Relaxed structures from a DFT study of these cases:
- a 2-atom Cu cluster on monolayer MoTe2
- a single Cu adatom on monolayer MoTe2
- a 3-atom Cu cluster on monolayer MoTe2
- a 4-atom Cu cluster on monolayer MoTe2
- a 5-atom Cu cluster on monolayer MoTe2
- a 6-atom Cu cluster on monolayer MoTe2

They can include metastable forms and reference structures, such as a clean host or a free molecule. Learned potentials proposed many of the starting structures, and made any amorphous part.

A clean slab (16 Mo and 32 Te atoms), relaxed in r2SCAN+rVV10:
48
Lattice="14.1584 0 0 7.0792 12.2615 0 0 0 22.1" pbc="T T F"
Te 1.77 1.022 2
Te 5.309 1.022 2
Te 8.849 1.022 2
Te 12.389 1.022 2
Te 3.54 4.087 2
Te 7.079 4.087 2
Te 10.619 4.087 2
Te 14.158 4.087 2
Te 5.309 7.153 2
Te 8.849 7.153 2
Te 12.389 7.153 2
Te 15.928 7.153 2
Te 7.079 10.218 2
Te 10.619 10.218 2
Te 14.158 10.218 2
Te 17.698 10.218 2
Mo 0 0 3.794
Mo 3.54 0 3.794
Mo 7.079 0 3.794
Mo 10.619 0 3.794
Mo 1.77 3.065 3.794
Mo 5.309 3.065 3.794
Mo 8.849 3.065 3.794
Mo 12.389 3.065 3.794
Mo 3.54 6.131 3.794
Mo 7.079 6.131 3.794
Mo 10.619 6.131 3.794
Mo 14.158 6.131 3.794
Mo 5.309 9.196 3.794
Mo 8.849 9.196 3.794
Mo 12.389 9.196 3.794
Mo 15.928 9.196 3.794
Te 1.77 1.022 5.588
Te 5.309 1.022 5.588
Te 8.849 1.022 5.588
Te 12.389 1.022 5.588
Te 3.54 4.087 5.588
Te 7.079 4.087 5.588
Te 10.619 4.087 5.588
Te 14.158 4.087 5.588
Te 5.309 7.153 5.588
Te 8.849 7.153 5.588
Te 12.389 7.153 5.588
Te 15.928 7.153 5.588
Te 7.079 10.218 5.588
Te 10.619 10.218 5.588
Te 14.158 10.218 5.588
Te 17.698 10.218 5.588

A slab (1 Cu, 16 Mo and 32 Te atoms, net moment 1 μB), relaxed in r2SCAN+rVV10:
49
Lattice="14.1584 0 0 7.0792 12.2615 0 0 0 22.1" pbc="T T F"
Te 1.772 1.023 1.986
Te 5.308 1.023 1.987
Te 8.849 1.03 1.986
Te 12.388 1.029 1.986
Te 3.54 4.085 1.987
Te 7.077 4.086 1.986
Te 10.619 4.107 2.049
Te 14.161 4.085 1.986
Te 5.316 7.149 1.987
Te 8.866 7.143 2.049
Te 12.371 7.142 2.049
Te 15.921 7.149 1.987
Te 7.085 10.214 1.986
Te 10.618 10.221 1.986
Te 14.152 10.214 1.987
Te 17.698 10.218 1.994
Mo 10.619 0.007 3.784
Mo 5.313 3.067 3.783
Mo 8.806 3.054 3.798
Mo 12.432 3.053 3.798
Mo 15.925 3.067 3.783
Mo 7.048 6.099 3.798
Mo 14.19 6.099 3.798
Mo 17.698 6.136 3.776
Mo 5.316 9.193 3.784
Mo 8.86 9.24 3.798
Mo 12.377 9.24 3.798
Mo 15.922 9.193 3.784
Mo 10.619 12.259 3.783
Mo 14.163 12.259 3.776
Mo 21.234 12.259 3.775
Mo 10.618 6.131 3.863
Te 1.77 1.022 5.57
Te 5.31 1.022 5.57
Te 8.837 1.001 5.582
Te 12.4 1.001 5.581
Te 10.619 3.966 5.622
Te 3.54 4.087 5.57
Te 7.055 4.074 5.605
Te 14.183 4.073 5.605
Te 5.286 7.153 5.582
Te 8.745 7.213 5.622
Te 12.493 7.213 5.623
Te 15.952 7.153 5.582
Te 7.067 10.238 5.581
Te 10.619 10.246 5.605
Te 14.17 10.238 5.582
Te 17.698 10.218 5.573
Cu 10.619 6.131 6.808

A clean slab (16 Mo and 32 Te atoms), relaxed in PBEsol:
48
Lattice="13.9651 0 0 6.9826 12.0942 0 0 0 21.7983" pbc="T T F"
Te 1.746 1.008 1.939
Te 5.237 1.008 1.939
Te 8.728 1.008 1.939
Te 12.22 1.008 1.939
Te 3.491 4.031 1.939
Te 6.983 4.031 1.939
Te 10.474 4.031 1.939
Te 13.965 4.031 1.939
Te 5.237 7.055 1.939
Te 8.728 7.055 1.939
Te 12.22 7.055 1.939
Te 15.711 7.055 1.939
Te 6.983 10.079 1.939
Te 10.474 10.079 1.939
Te 13.965 10.079 1.939
Te 17.456 10.079 1.939
Mo 0 0 3.742
Mo 3.491 0 3.742
Mo 6.983 0 3.742
Mo 10.474 0 3.742
Mo 1.746 3.024 3.742
Mo 5.237 3.024 3.742
Mo 8.728 3.024 3.742
Mo 12.22 3.024 3.742
Mo 3.491 6.047 3.742
Mo 6.983 6.047 3.742
Mo 10.474 6.047 3.742
Mo 13.965 6.047 3.742
Mo 5.237 9.071 3.742
Mo 8.728 9.071 3.742
Mo 12.22 9.071 3.742
Mo 15.711 9.071 3.742
Te 1.746 1.008 5.545
Te 5.237 1.008 5.545
Te 8.728 1.008 5.545
Te 12.22 1.008 5.545
Te 3.491 4.031 5.545
Te 6.983 4.031 5.545
Te 10.474 4.031 5.545
Te 13.965 4.031 5.545
Te 5.237 7.055 5.545
Te 8.728 7.055 5.545
Te 12.22 7.055 5.545
Te 15.711 7.055 5.545
Te 6.983 10.079 5.545
Te 10.474 10.079 5.545
Te 13.965 10.079 5.545
Te 17.456 10.079 5.545

A slab (1 Cu, 16 Mo and 32 Te atoms, net moment 1 μB), relaxed in PBEsol:
49
Lattice="13.9651 0 0 6.9826 12.0942 0 0 0 21.7983" pbc="T T F"
Te 1.747 1.009 1.923
Te 5.235 1.009 1.923
Te 8.73 1.017 1.928
Te 12.218 1.017 1.928
Te 3.491 4.03 1.923
Te 6.982 4.031 1.927
Te 13.966 4.031 1.927
Te 5.246 7.052 1.928
Te 15.702 7.052 1.928
Te 6.99 10.072 1.929
Te 10.474 10.079 1.927
Te 13.958 10.072 1.928
Te 17.456 10.079 1.933
Te 10.474 4.057 1.982
Te 8.75 7.042 1.982
Te 12.198 7.042 1.982
Mo -0.001 -0.001 3.724
Mo 3.491 0 3.729
Mo 6.984 -0.001 3.724
Mo 10.474 0.005 3.734
Mo 1.745 3.024 3.729
Mo 5.237 3.024 3.729
Mo 8.696 3.019 3.746
Mo 12.252 3.018 3.746
Mo 3.491 6.049 3.724
Mo 6.962 6.021 3.746
Mo 13.986 6.021 3.746
Mo 5.242 9.068 3.734
Mo 8.74 9.102 3.746
Mo 12.208 9.101 3.746
Mo 15.706 9.068 3.734
Mo 10.474 6.047 3.814
Te 1.747 1.009 5.529
Te 5.236 1.009 5.529
Te 8.717 0.99 5.539
Te 12.231 0.99 5.539
Te 3.491 4.03 5.529
Te 5.216 7.054 5.539
Te 15.732 7.054 5.539
Te 6.972 10.097 5.539
Te 13.975 10.097 5.539
Te 17.457 10.079 5.536
Te 10.474 3.921 5.581
Te 6.96 4.018 5.56
Te 13.988 4.018 5.56
Te 8.633 7.11 5.581
Te 12.315 7.11 5.58
Te 10.474 10.105 5.56
Cu 10.474 6.047 6.835

A clean slab (16 Mo and 32 Te atoms), relaxed in rev-vdW-DF2:
48
Lattice="14.1524 0 0 7.0762 12.2564 0 0 0 22.0907" pbc="T T F"
Te 1.769 1.021 1.983
Te 5.307 1.021 1.983
Te 8.845 1.021 1.983
Te 12.383 1.021 1.983
Te 3.538 4.085 1.983
Te 7.076 4.085 1.983
Te 10.614 4.085 1.983
Te 14.152 4.085 1.983
Te 5.307 7.15 1.983
Te 8.845 7.15 1.983
Te 12.383 7.15 1.983
Te 15.921 7.15 1.983
Te 7.076 10.214 1.983
Te 10.614 10.214 1.983
Te 14.152 10.214 1.983
Te 17.691 10.214 1.983
Mo 0 0 3.792
Mo 3.538 0 3.792
Mo 7.076 0 3.792
Mo 10.614 0 3.792
Mo 1.769 3.064 3.792
Mo 5.307 3.064 3.792
Mo 8.845 3.064 3.792
Mo 12.383 3.064 3.792
Mo 3.538 6.128 3.792
Mo 7.076 6.128 3.792
Mo 10.614 6.128 3.792
Mo 14.152 6.128 3.792
Mo 5.307 9.192 3.792
Mo 8.845 9.192 3.792
Mo 12.383 9.192 3.792
Mo 15.921 9.192 3.792
Te 1.769 1.021 5.603
Te 5.307 1.021 5.603
Te 8.845 1.021 5.603
Te 12.383 1.021 5.603
Te 3.538 4.085 5.603
Te 7.076 4.085 5.603
Te 10.614 4.085 5.603
Te 14.152 4.085 5.603
Te 5.307 7.15 5.603
Te 8.845 7.15 5.603
Te 12.383 7.15 5.603
Te 15.921 7.15 5.603
Te 7.076 10.214 5.603
Te 10.614 10.214 5.603
Te 14.152 10.214 5.603
Te 17.691 10.214 5.603

A slab (1 Cu, 16 Mo and 32 Te atoms, net moment 1 μB), relaxed in rev-vdW-DF2:
49
Lattice="14.1524 0 0 7.0762 12.2564 0 0 0 22.0907" pbc="T T F"
Te 1.77 1.022 1.971
Te 5.306 1.022 1.971
Te 8.846 1.028 1.973
Te 12.382 1.028 1.973
Te 3.538 4.084 1.971
Te 7.074 4.084 1.97
Te 10.614 4.104 2.019
Te 14.155 4.084 1.97
Te 5.313 7.147 1.973
Te 8.861 7.14 2.019
Te 12.367 7.14 2.02
Te 15.915 7.147 1.973
Te 7.081 10.21 1.973
Te 10.614 10.217 1.97
Te 14.147 10.21 1.973
Te 17.691 10.214 1.981
Mo 3.538 -0.001 3.782
Mo 10.614 0.007 3.787
Mo 1.768 3.064 3.782
Mo 5.308 3.065 3.782
Mo 8.813 3.058 3.794
Mo 12.416 3.058 3.794
Mo 7.055 6.103 3.794
Mo 10.614 6.128 3.85
Mo 14.174 6.103 3.794
Mo 17.691 6.131 3.779
Mo 5.313 9.189 3.787
Mo 8.857 9.224 3.794
Mo 12.372 9.224 3.794
Mo 15.916 9.189 3.787
Mo 14.155 12.255 3.779
Mo 21.226 12.255 3.779
Te 1.77 1.022 5.588
Te 5.306 1.022 5.588
Te 8.836 1.007 5.598
Te 12.393 1.008 5.597
Te 10.614 3.994 5.63
Te 3.538 4.084 5.588
Te 7.056 4.074 5.616
Te 14.173 4.073 5.616
Te 5.29 7.148 5.598
Te 15.938 7.148 5.597
Te 8.766 7.196 5.63
Te 12.463 7.196 5.63
Te 7.069 10.229 5.598
Te 10.614 10.237 5.617
Te 14.16 10.229 5.598
Te 17.69 10.214 5.593
Cu 10.614 6.128 6.969

A slab (2 Cu, 16 Mo and 32 Te atoms), relaxed in r2SCAN+rVV10:
50
Lattice="14.1584 0 0 7.0792 12.2615 0 0 0 22.1" pbc="T T F"
Te 1.748 1.027 1.97
Te 5.318 1.017 1.951
Te 8.862 1.014 1.994
Te 12.403 1.012 2.01
Te 3.53 4.093 1.969
Te 7.088 4.082 1.951
Te 10.626 4.101 1.994
Te 14.15 4.096 1.984
Te 5.294 7.169 1.97
Te 8.855 7.182 2.047
Te 12.379 7.158 2.022
Te 15.916 7.156 1.984
Te 10.596 10.197 2.047
Te 14.15 10.205 1.994
Te 17.713 10.21 2.011
Te 7.109 10.2 2.074
Mo 3.534 0.056 3.745
Mo 5.317 3.061 3.743
Mo 7.028 6.109 3.745
Mo 0.025 0.021 3.818
Mo 8.85 3.072 3.774
Mo 12.391 3.072 3.788
Mo 15.919 3.064 3.769
Mo 10.627 6.118 3.822
Mo 14.168 6.125 3.785
Mo 17.695 6.14 3.77
Mo 5.303 9.164 3.819
Mo 12.404 9.195 3.822
Mo 15.922 9.191 3.789
Mo 14.153 12.256 3.775
Mo 17.708 12.257 3.799
Mo 8.863 9.188 3.897
Te 3.547 4.083 5.544
Te 5.313 1.048 5.556
Te 8.841 1.027 5.571
Te 12.386 1.041 5.592
Te 1.795 1.053 5.593
Te 7.058 4.071 5.555
Te 10.618 4.059 5.595
Te 14.17 4.085 5.58
Te 8.811 7.025 5.623
Te 5.295 7.115 5.593
Te 15.936 7.144 5.58
Te 12.392 7.15 5.634
Te 14.183 10.233 5.596
Te 17.68 10.211 5.591
Te 10.71 10.315 5.623
Te 7.006 10.26 5.659
Cu 8.863 9.189 6.958
Cu 10.804 8.065 7.491

A slab (2 Cu, 16 Mo and 32 Te atoms), relaxed in r2SCAN+rVV10:
50
Lattice="14.1584 0 0 7.0792 12.2615 0 0 0 22.1" pbc="T T F"
Te 1.77 1.038 2.012
Te 5.313 1.01 1.984
Te 8.846 1.009 1.984
Te 12.389 1.038 2.012
Te 3.533 4.066 1.969
Te 7.079 4.076 1.97
Te 10.624 4.065 1.97
Te 12.416 7.144 2.041
Te 15.901 7.144 2.041
Te 5.309 7.163 1.951
Te 8.85 7.163 1.952
Te 7.079 10.233 1.995
Te 10.634 10.217 1.996
Te 14.158 10.206 2.026
Te 17.683 10.217 1.996
Te 14.158 4.122 2.074
Mo 3.581 6.099 3.743
Mo 7.08 6.14 3.743
Mo 10.578 6.098 3.743
Mo 3.547 -0.001 3.79
Mo 7.08 0.015 3.787
Mo 14.159 0.011 3.801
Mo 1.803 3.075 3.818
Mo 5.303 3.058 3.77
Mo 8.855 3.057 3.77
Mo 12.354 3.075 3.818
Mo 8.856 9.194 3.775
Mo 12.38 9.204 3.822
Mo 15.937 9.204 3.822
Mo 19.461 9.194 3.775
Mo 17.691 12.26 3.79
Mo 14.159 6.156 3.891
Te 7.079 4.095 5.543
Te 1.785 1.012 5.593
Te 5.313 1.034 5.581
Te 8.846 1.034 5.583
Te 12.373 1.011 5.593
Te 3.579 4.095 5.593
Te 10.579 4.093 5.593
Te 5.332 7.142 5.555
Te 8.827 7.142 5.555
Te 12.269 7.177 5.627
Te 16.048 7.178 5.627
Te 7.079 10.208 5.573
Te 10.595 10.229 5.596
Te 14.159 10.223 5.63
Te 17.723 10.229 5.596
Te 14.158 4.014 5.651
Cu 14.158 6.121 7.016
Cu 14.164 8.381 7.457

A slab (2 Cu, 16 Mo and 32 Te atoms), relaxed in r2SCAN+rVV10:
50
Lattice="14.1584 0 0 7.0792 12.2615 0 0 0 22.1" pbc="T T F"
Te 1.771 1.03 1.982
Te 5.309 1.031 1.981
Te 8.85 1.022 1.979
Te 12.387 1.023 1.979
Te 7.077 4.088 1.988
Te 10.619 4.085 1.979
Te 14.162 4.089 1.986
Te 8.84 7.149 1.982
Te 12.397 7.149 1.982
Te 7.072 10.212 1.981
Te 10.62 10.218 1.994
Te 14.166 10.213 1.981
Te 17.698 10.215 1.988
Te 3.54 4.128 2.069
Te 5.273 7.132 2.068
Te 15.964 7.133 2.069
Mo 3.541 0.009 3.78
Mo 10.617 0.001 3.777
Mo 5.339 3.052 3.796
Mo 8.849 3.064 3.777
Mo 12.39 3.066 3.776
Mo 15.9 3.054 3.795
Mo 7.103 6.111 3.796
Mo 10.618 6.133 3.769
Mo 14.135 6.111 3.795
Mo 8.841 9.192 3.779
Mo 12.398 9.192 3.78
Mo 15.931 9.228 3.796
Mo 19.463 9.226 3.796
Mo 7.081 12.26 3.77
Mo 14.155 12.26 3.77
Mo 3.539 6.131 3.927
Te 1.758 1 5.579
Te 5.322 0.998 5.582
Te 8.85 1.022 5.568
Te 12.387 1.024 5.566
Te 3.541 3.946 5.638
Te 7.1 4.074 5.597
Te 10.62 4.085 5.566
Te 14.139 4.075 5.598
Te 5.431 7.223 5.639
Te 8.874 7.153 5.579
Te 12.364 7.153 5.579
Te 15.807 7.224 5.638
Te 7.092 10.239 5.58
Te 10.618 10.218 5.567
Te 14.144 10.241 5.582
Te 17.698 10.242 5.597
Cu 3.539 6.131 6.858
Cu 3.529 6.105 9.079

A slab (2 Cu, 16 Mo and 32 Te atoms), relaxed in PBEsol:
50
Lattice="13.9651 0 0 6.9826 12.0942 0 0 0 21.7983" pbc="T T F"
Te 1.726 1.011 1.907
Te 5.244 1.002 1.889
Te 8.74 1.001 1.933
Te 12.233 0.998 1.948
Te 3.482 4.037 1.908
Te 6.991 4.029 1.889
Te 10.48 4.047 1.934
Te 13.957 4.04 1.918
Te 5.224 7.07 1.906
Te 15.699 7.058 1.918
Te 13.955 10.065 1.934
Te 17.472 10.072 1.947
Te 8.736 7.09 1.991
Te 12.207 7.062 1.962
Te 7.019 10.057 2.019
Te 10.448 10.055 1.991
Mo 3.485 0.054 3.696
Mo 5.246 3.018 3.69
Mo 8.727 3.033 3.722
Mo 12.224 3.029 3.733
Mo 15.7 3.021 3.715
Mo 6.933 6.025 3.696
Mo 13.976 6.04 3.731
Mo 17.453 6.058 3.715
Mo 15.708 9.064 3.733
Mo 13.957 12.091 3.722
Mo 17.464 12.09 3.747
Mo 0.027 0.027 3.765
Mo 10.48 6.036 3.772
Mo 5.227 9.034 3.765
Mo 12.232 9.07 3.772
Mo 8.75 9.058 3.859
Te 5.241 1.035 5.515
Te 8.718 1.014 5.528
Te 12.216 1.03 5.548
Te 3.497 4.028 5.497
Te 6.961 4.015 5.515
Te 10.475 4 5.55
Te 13.978 4.028 5.536
Te 15.72 7.045 5.536
Te 13.992 10.093 5.55
Te 17.436 10.071 5.548
Te 1.771 1.04 5.552
Te 8.69 6.92 5.591
Te 5.221 7.017 5.552
Te 12.228 7.05 5.588
Te 6.899 10.127 5.607
Te 10.572 10.18 5.591
Cu 8.717 9.078 6.938
Cu 10.664 7.952 7.444

A slab (2 Cu, 16 Mo and 32 Te atoms), relaxed in rev-vdW-DF2:
50
Lattice="14.1524 0 0 7.0762 12.2564 0 0 0 22.0907" pbc="T T F"
Te 5.319 1.018 1.938
Te 7.085 4.077 1.938
Te 1.748 1.028 1.955
Te 8.859 1.013 1.983
Te 12.396 1.013 1.999
Te 3.53 4.091 1.96
Te 10.621 4.096 1.98
Te 14.142 4.093 1.971
Te 5.291 7.164 1.955
Te 8.851 7.17 2.013
Te 12.374 7.155 2.004
Te 15.91 7.154 1.971
Te 7.102 10.199 2.044
Te 10.6 10.198 2.013
Te 14.147 10.203 1.98
Te 17.704 10.207 1.999
Mo 3.533 0.05 3.743
Mo 5.317 3.058 3.748
Mo 7.031 6.108 3.743
Mo 0.027 0.017 3.816
Mo 8.847 3.072 3.777
Mo 12.385 3.07 3.793
Mo 15.911 3.063 3.772
Mo 10.617 6.119 3.816
Mo 14.16 6.124 3.787
Mo 17.686 6.138 3.772
Mo 5.306 9.161 3.816
Mo 12.393 9.195 3.816
Mo 15.917 9.188 3.793
Mo 14.146 12.251 3.777
Mo 17.7 12.251 3.803
Mo 8.863 9.182 3.87
Te 1.795 1.049 5.607
Te 5.307 1.041 5.574
Te 8.837 1.026 5.59
Te 12.385 1.036 5.609
Te 3.544 4.082 5.562
Te 7.059 4.075 5.574
Te 10.611 4.065 5.611
Te 14.162 4.085 5.6
Te 5.296 7.114 5.607
Te 8.804 7.055 5.622
Te 15.927 7.142 5.599
Te 12.38 7.152 5.643
Te 14.168 10.227 5.611
Te 17.679 10.205 5.609
Te 10.676 10.296 5.622
Te 7.034 10.238 5.661
Cu 8.823 9.204 7.18
Cu 10.803 8.062 7.6

A slab (2 Cu, 16 Mo and 32 Te atoms), relaxed in PBEsol:
50
Lattice="13.9651 0 0 6.9826 12.0942 0 0 0 21.7983" pbc="T T F"
Te 1.747 1.019 1.92
Te 5.235 1.018 1.92
Te 8.73 1.009 1.916
Te 12.218 1.009 1.916
Te 6.979 4.034 1.924
Te 10.474 4.03 1.916
Te 13.969 4.034 1.923
Te 8.718 7.051 1.92
Te 12.23 7.051 1.92
Te 6.974 10.071 1.92
Te 10.474 10.079 1.93
Te 13.973 10.071 1.92
Te 17.456 10.074 1.924
Te 3.491 4.077 2.016
Te 5.198 7.032 2.017
Te 15.75 7.032 2.017
Mo 3.491 0.01 3.726
Mo 5.27 3.012 3.746
Mo 8.726 3.025 3.722
Mo 12.222 3.025 3.721
Mo 15.678 3.012 3.746
Mo 7.009 6.025 3.746
Mo 10.474 6.05 3.715
Mo 13.939 6.025 3.746
Mo 8.72 9.066 3.726
Mo 12.227 9.066 3.726
Mo 15.717 9.104 3.746
Mo 19.196 9.105 3.746
Mo 6.985 12.093 3.715
Mo 13.963 12.093 3.714
Mo 17.457 12.091 3.721
Mo 3.492 6.047 3.889
Te 1.732 0.983 5.536
Te 5.25 0.983 5.535
Te 8.73 1.009 5.519
Te 12.218 1.009 5.519
Te 10.474 4.029 5.519
Te 8.756 7.056 5.536
Te 12.191 7.055 5.536
Te 6.997 10.102 5.536
Te 10.474 10.079 5.522
Te 13.951 10.102 5.535
Te 3.491 3.879 5.597
Te 7.006 4.018 5.559
Te 13.942 4.018 5.559
Te 5.37 7.131 5.597
Te 15.579 7.131 5.597
Te 17.456 10.105 5.559
Cu 3.492 6.047 6.815
Cu 3.486 6.031 9.036

A slab (2 Cu, 16 Mo and 32 Te atoms), relaxed in rev-vdW-DF2:
50
Lattice="14.1524 0 0 7.0762 12.2564 0 0 0 22.0907" pbc="T T F"
Te 1.77 1.03 1.965
Te 5.306 1.03 1.964
Te 8.847 1.022 1.963
Te 12.383 1.022 1.963
Te 7.075 4.087 1.968
Te 10.615 4.084 1.964
Te 14.154 4.087 1.968
Te 8.837 7.146 1.965
Te 12.392 7.146 1.965
Te 7.069 10.208 1.965
Te 10.614 10.214 1.976
Te 14.159 10.207 1.965
Te 17.691 10.212 1.969
Te 3.538 4.126 2.054
Te 5.272 7.13 2.054
Te 15.956 7.13 2.054
Mo 3.538 0.01 3.778
Mo 5.338 3.052 3.794
Mo 8.843 3.066 3.775
Mo 12.386 3.066 3.774
Mo 15.89 3.053 3.794
Mo 7.102 6.107 3.794
Mo 10.614 6.132 3.769
Mo 14.126 6.107 3.794
Mo 8.837 9.187 3.778
Mo 12.392 9.187 3.778
Mo 15.927 9.225 3.794
Mo 19.454 9.225 3.794
Mo 7.08 12.254 3.769
Mo 14.149 12.255 3.768
Mo 17.691 12.254 3.775
Mo 3.538 6.128 3.929
Te 1.757 1 5.594
Te 5.319 1 5.593
Te 8.846 1.022 5.579
Te 12.382 1.022 5.579
Te 3.538 3.946 5.647
Te 7.097 4.074 5.614
Te 10.615 4.084 5.579
Te 14.132 4.074 5.614
Te 12.359 7.15 5.594
Te 5.428 7.219 5.648
Te 8.87 7.15 5.594
Te 15.8 7.22 5.647
Te 7.089 10.235 5.594
Te 10.614 10.214 5.58
Te 14.14 10.235 5.593
Te 17.691 10.238 5.614
Cu 3.538 6.129 6.941
Cu 3.538 6.116 9.195

A slab (3 Cu, 16 Mo and 32 Te atoms, net moment 1 μB), relaxed in r2SCAN+rVV10:
51
Lattice="14.1584 0 0 7.0792 12.2615 0 0 0 22.1" pbc="T T F"
Te 1.77 1.016 1.983
Te 5.31 1.03 2
Te 8.85 1.031 2
Te 12.387 1.019 1.989
Te 3.548 4.073 1.98
Te 10.614 4.074 1.983
Te 14.157 4.082 1.982
Te 12.393 7.159 1.96
Te 15.926 7.159 1.964
Te 7.072 10.225 1.968
Te 10.61 10.215 1.987
Te 14.163 10.229 2.004
Te 17.708 10.222 1.994
Te 7.082 4.108 2.055
Te 5.332 7.149 2.064
Te 8.823 7.148 2.075
Mo 7.082 0.017 3.798
Mo 10.612 -0.001 3.789
Mo 1.776 3.061 3.775
Mo 5.283 3.058 3.812
Mo 8.881 3.056 3.814
Mo 12.381 3.063 3.779
Mo 10.695 6.094 3.777
Mo 14.158 6.145 3.762
Mo 17.638 6.101 3.773
Mo 12.387 9.182 3.779
Mo 15.94 9.187 3.784
Mo 8.818 9.276 3.796
Mo 19.486 9.257 3.805
Mo 7.082 12.253 3.777
Mo 10.619 12.259 3.782
Mo 7.058 6.093 3.895
Te 1.763 1.024 5.571
Te 5.291 1.001 5.592
Te 8.863 1.002 5.601
Te 12.398 1.024 5.573
Te 3.509 4.078 5.596
Te 10.649 4.075 5.602
Te 14.161 4.089 5.556
Te 15.899 7.147 5.577
Te 5.175 7.197 5.579
Te 8.978 7.207 5.564
Te 12.424 7.151 5.582
Te 7.081 10.246 5.637
Te 10.627 10.229 5.585
Te 14.159 10.214 5.57
Te 17.688 10.235 5.591
Te 7.081 3.967 5.657
Cu 7.117 6.064 6.983
Cu 8.14 7.99 7.885
Cu 5.892 7.727 8.061

A slab (3 Cu, 16 Mo and 32 Te atoms, net moment 1 μB), relaxed in r2SCAN+rVV10:
51
Lattice="14.1584 0 0 7.0792 12.2615 0 0 0 22.1" pbc="T T F"
Te 1.762 1.007 1.97
Te 5.309 1.027 1.981
Te 8.842 1.018 2.014
Te 12.385 1.012 2.001
Te 7.078 4.098 1.995
Te 10.608 4.089 2.001
Te 14.119 4.064 1.969
Te 5.375 7.19 1.96
Te 8.857 7.155 1.997
Te 12.372 7.153 1.97
Te 7.086 10.224 1.997
Te 10.63 10.225 2.024
Te 14.163 10.215 1.981
Te 17.707 10.212 1.995
Te 3.506 4.114 2.082
Te 15.935 7.11 2.082
Mo 3.539 0.038 3.792
Mo 5.352 3.036 3.793
Mo 15.808 2.994 3.793
Mo 8.84 3.079 3.795
Mo 12.373 3.056 3.793
Mo 7.095 6.142 3.801
Mo 10.623 6.148 3.792
Mo 14.037 6.062 3.793
Mo 3.715 6.232 3.829
Mo 5.327 9.204 3.801
Mo 8.841 9.192 3.796
Mo 12.422 9.177 3.792
Mo 15.924 9.248 3.793
Mo 14.13 12.245 3.792
Mo 17.706 12.247 3.795
Mo 7.096 12.256 3.792
Te 3.504 4.06 5.484
Te 15.887 7.136 5.484
Te 1.76 1.002 5.614
Te 5.311 1.02 5.602
Te 8.843 1.018 5.571
Te 12.386 1.014 5.584
Te 7.086 4.087 5.601
Te 10.61 4.088 5.584
Te 14.112 4.06 5.621
Te 5.419 7.216 5.642
Te 8.872 7.156 5.594
Te 12.366 7.154 5.614
Te 7.094 10.236 5.594
Te 10.633 10.226 5.562
Te 14.158 10.221 5.602
Te 17.701 10.224 5.601
Cu 3.449 4.743 7.872
Cu 4.602 6.744 7.948
Cu 16.451 6.745 7.872

A slab (3 Cu, 16 Mo and 32 Te atoms, net moment 1 μB), relaxed in r2SCAN+rVV10:
51
Lattice="14.1584 0 0 7.0792 12.2615 0 0 0 22.1" pbc="T T F"
Te 10.638 10.23 1.947
Te 1.76 1.029 1.988
Te 5.312 1.01 1.954
Te 8.86 1.021 1.996
Te 12.375 1.036 2.001
Te 3.52 4.1 1.979
Te 7.086 4.091 2.04
Te 10.627 4.091 1.975
Te 14.138 4.086 2.013
Te 5.321 7.142 2.026
Te 12.394 7.14 2.005
Te 15.942 7.144 2.015
Te 8.854 7.151 2.032
Te 7.048 10.229 1.982
Te 14.173 10.208 2.008
Te 17.713 10.205 2.017
Mo 8.862 9.276 3.744
Mo 7.066 0.011 3.782
Mo 14.146 0.006 3.784
Mo 5.243 3.023 3.758
Mo 8.915 3.065 3.789
Mo 12.358 3.069 3.804
Mo 15.926 3.072 3.787
Mo 3.551 6.112 3.815
Mo 10.643 6.092 3.806
Mo 14.165 6.133 3.805
Mo 7.067 6.155 3.841
Mo 5.324 9.184 3.818
Mo 12.372 9.2 3.782
Mo 15.945 9.184 3.807
Mo 10.633 12.256 3.761
Mo 17.703 12.257 3.799
Te 8.9 7.251 5.526
Te 1.775 1.017 5.561
Te 5.292 1.006 5.576
Te 8.848 1.016 5.581
Te 12.39 1.02 5.595
Te 7.037 4.016 5.553
Te 3.529 4.064 5.599
Te 14.154 4.079 5.588
Te 15.931 7.145 5.605
Te 12.399 7.16 5.591
Te 7.097 10.242 5.586
Te 10.622 10.243 5.575
Te 14.153 10.221 5.572
Te 17.704 10.22 5.603
Te 10.579 4.101 5.678
Te 5.298 7.124 5.666
Cu 8.716 4.676 7.49
Cu 6.519 5.656 7.509
Cu 8.37 6.923 7.988

A slab (3 Cu, 16 Mo and 32 Te atoms, net moment 1 μB), relaxed in r2SCAN+rVV10:
51
Lattice="14.1584 0 0 7.0792 12.2615 0 0 0 22.1" pbc="T T F"
Te 1.769 1.022 1.957
Te 5.314 1.024 1.975
Te 8.848 1.031 1.986
Te 12.381 1.033 1.988
Te 3.543 4.098 1.977
Te 7.087 4.082 1.986
Te 10.619 4.087 1.963
Te 5.297 7.145 1.99
Te 8.855 7.141 1.988
Te 7.072 10.214 2
Te 10.618 10.217 1.958
Te 14.17 10.216 1.977
Te 17.685 10.211 1.99
Te 14.15 4.12 2.077
Te 12.413 7.129 2.077
Te 15.897 7.134 2.076
Mo 0.012 0.016 3.775
Mo 1.822 3.032 3.774
Mo 5.303 3.07 3.773
Mo 8.865 3.074 3.776
Mo 12.328 3.068 3.802
Mo 3.558 6.109 3.811
Mo 7.076 6.131 3.778
Mo 10.591 6.077 3.802
Mo 8.869 9.198 3.775
Mo 15.918 9.223 3.811
Mo 19.45 9.186 3.788
Mo 12.385 9.258 3.774
Mo 10.608 12.256 3.756
Mo 14.159 12.254 3.773
Mo 17.696 12.259 3.778
Mo 14.17 6.137 3.927
Te 1.791 0.997 5.576
Te 5.305 1.019 5.553
Te 8.842 1.022 5.568
Te 12.378 1.002 5.577
Te 14.171 3.937 5.61
Te 3.558 4.065 5.598
Te 7.075 4.081 5.568
Te 5.337 7.149 5.592
Te 8.827 7.153 5.577
Te 12.264 7.239 5.61
Te 7.083 10.22 5.557
Te 10.608 10.248 5.576
Te 14.148 10.245 5.598
Te 17.708 10.244 5.592
Te 10.639 4.099 5.672
Te 16.047 7.221 5.654
Cu 14.183 6.145 6.899
Cu 12.193 4.992 7.508
Cu 13.649 5.837 9.106
